Relaxed crystal structures

La5Sn3 (I4/mcm), relaxed in r2SCAN:
{"group": "I4/mcm", "cell": {"a": 12.849, "c": 6.472}, "sites": [["La", "4b", 0, 0.5, 0.25], ["La", "16k", 0.0833, 0.2152, 0], ["Sn", "4a", 0, 0, 0.25], ["Sn", "8h", 0.1601, 0.6601, 0]]}

Sn3Sb5 (R-3m), relaxed in r2SCAN:
{"group": "R-3m", "cell": {"a": 4.389, "c": 86.182}, "sites": [["Sb", "6c", 0, 0, 0.3459], ["Sb", "6c", 0, 0, 0.0304], ["Sn", "6c", 0, 0, 0.7214], ["Sb", "6c", 0, 0, 0.4063], ["Sn", "6c", 0, 0, 0.0942], ["Sb", "6c", 0, 0, 0.7822], ["Sn", "6c", 0, 0, 0.4671], ["Sb", "6c", 0, 0, 0.1576]]}

Mg5Sn3 (P4/nmm), relaxed in r2SCAN:
{"group": "P4/nmm", "origin": 2, "cell": {"a": 4.709, "c": 18.245}, "sites": [["Mg", "2b", 0.75, 0.25, 0.5], ["Mg", "4f", 0.75, 0.25, 0.1217], ["Mg", "4f", 0.75, 0.25, 0.3126], ["Sn", "2c", 0.25, 0.25, 0.9904], ["Sn", "2c", 0.25, 0.25, 0.2182], ["Sn", "2c", 0.25, 0.25, 0.5936]]}

In5Sn3 (Cmcm), relaxed in r2SCAN:
{"group": "Cmcm", "cell": {"a": 4.665, "b": 45.385, "c": 4.547}, "sites": [["Sn", "4c", 0, 0.0186, 0.25], ["Sn", "4c", 0, 0.555, 0.25], ["Sn", "4c", 0, 0.4059, 0.25], ["In", "4c", 0, 0.864, 0.25], ["In", "4c", 0, 0.645, 0.25], ["In", "4c", 0, 0.1915, 0.25], ["In", "4c", 0, 0.3022, 0.25], ["In", "4c", 0, 0.7518, 0.25]]}

Hg5Sn3 (Cmcm), relaxed in r2SCAN:
{"group": "Cmcm", "cell": {"a": 5.09, "b": 41.808, "c": 4.579}, "sites": [["Sn", "4c", 0, 0.0202, 0.25], ["Sn", "4c", 0, 0.5554, 0.25], ["Sn", "4c", 0, 0.4026, 0.25], ["Hg", "4c", 0, 0.8769, 0.25], ["Hg", "4c", 0, 0.6509, 0.25], ["Hg", "4c", 0, 0.1894, 0.25], ["Hg", "4c", 0, 0.2988, 0.25], ["Hg", "4c", 0, 0.7547, 0.25]]}

Tl5Sn3 (Cmcm), relaxed in r2SCAN:
{"group": "Cmcm", "cell": {"a": 4.715, "b": 47.322, "c": 4.656}, "sites": [["Sn", "4c", 0, 0.0173, 0.25], ["Sn", "4c", 0, 0.5518, 0.25], ["Sn", "4c", 0, 0.4124, 0.25], ["Tl", "4c", 0, 0.8694, 0.25], ["Tl", "4c", 0, 0.6387, 0.25], ["Tl", "4c", 0, 0.191, 0.25], ["Tl", "4c", 0, 0.3056, 0.25], ["Tl", "4c", 0, 0.7509, 0.25]]}

Sn3Sb5 (P-3m1), relaxed in r2SCAN:
{"group": "P-3m1", "cell": {"a": 4.327, "c": 30.878}, "sites": [["Sn", "2c", 0, 0, 0.0462], ["Sb", "2d", "1/3", "2/3", 0.0913], ["Sn", "2d", "1/3", "2/3", 0.8332], ["Sb", "2c", 0, 0, 0.214], ["Sb", "2d", "1/3", "2/3", 0.2893], ["Sb", "2d", "1/3", "2/3", 0.6597], ["Sn", "2c", 0, 0, 0.4141], ["Sb", "2d", "1/3", "2/3", 0.4617]]}

In5Sn3 (Pmma), relaxed in r2SCAN:
{"group": "Pmma", "cell": {"a": 4.562, "b": 4.637, "c": 23.319}, "sites": [["Sn", "2e", 0.25, 0, 0.0359], ["Sn", "2f", 0.25, 0.5, 0.1066], ["Sn", "2f", 0.25, 0.5, 0.8212], ["In", "2e", 0.25, 0, 0.7497], ["In", "2e", 0.25, 0, 0.3382], ["In", "2f", 0.25, 0.5, 0.6553], ["In", "2e", 0.25, 0, 0.5505], ["In", "2f", 0.25, 0.5, 0.4429]]}

In5Sn3 (Cmcm), relaxed in r2SCAN:
{"group": "Cmcm", "cell": {"a": 4.678, "b": 47.987, "c": 4.561}, "sites": [["Sn", "4c", 0, 0.0174, 0.25], ["Sn", "4c", 0, 0.5516, 0.25], ["Sn", "4c", 0, 0.4135, 0.25], ["In", "4c", 0, 0.8812, 0.25], ["In", "4c", 0, 0.1562, 0.25], ["In", "4c", 0, 0.6987, 0.25], ["In", "4c", 0, 0.8011, 0.25], ["In", "4c", 0, 0.2536, 0.25]]}

In5Sn3 (P21/m), relaxed in r2SCAN:
{"group": "P2_1/m", "cell": {"a": 4.855, "b": 4.748, "c": 22.518, "beta": 90.51}, "sites": [["Sn", "2e", 0.0019, 0.25, 0.0357], ["Sn", "2e", 0.5049, 0.25, 0.1055], ["Sn", "2e", 0.488, 0.25, 0.8226], ["In", "2e", 0.9839, 0.25, 0.7588], ["In", "2e", -0.0372, 0.25, 0.3136], ["In", "2e", 0.4961, 0.25, 0.3914], ["In", "2e", 0.8935, 0.25, 0.607], ["In", "2e", 0.3385, 0.25, 0.5234]]}
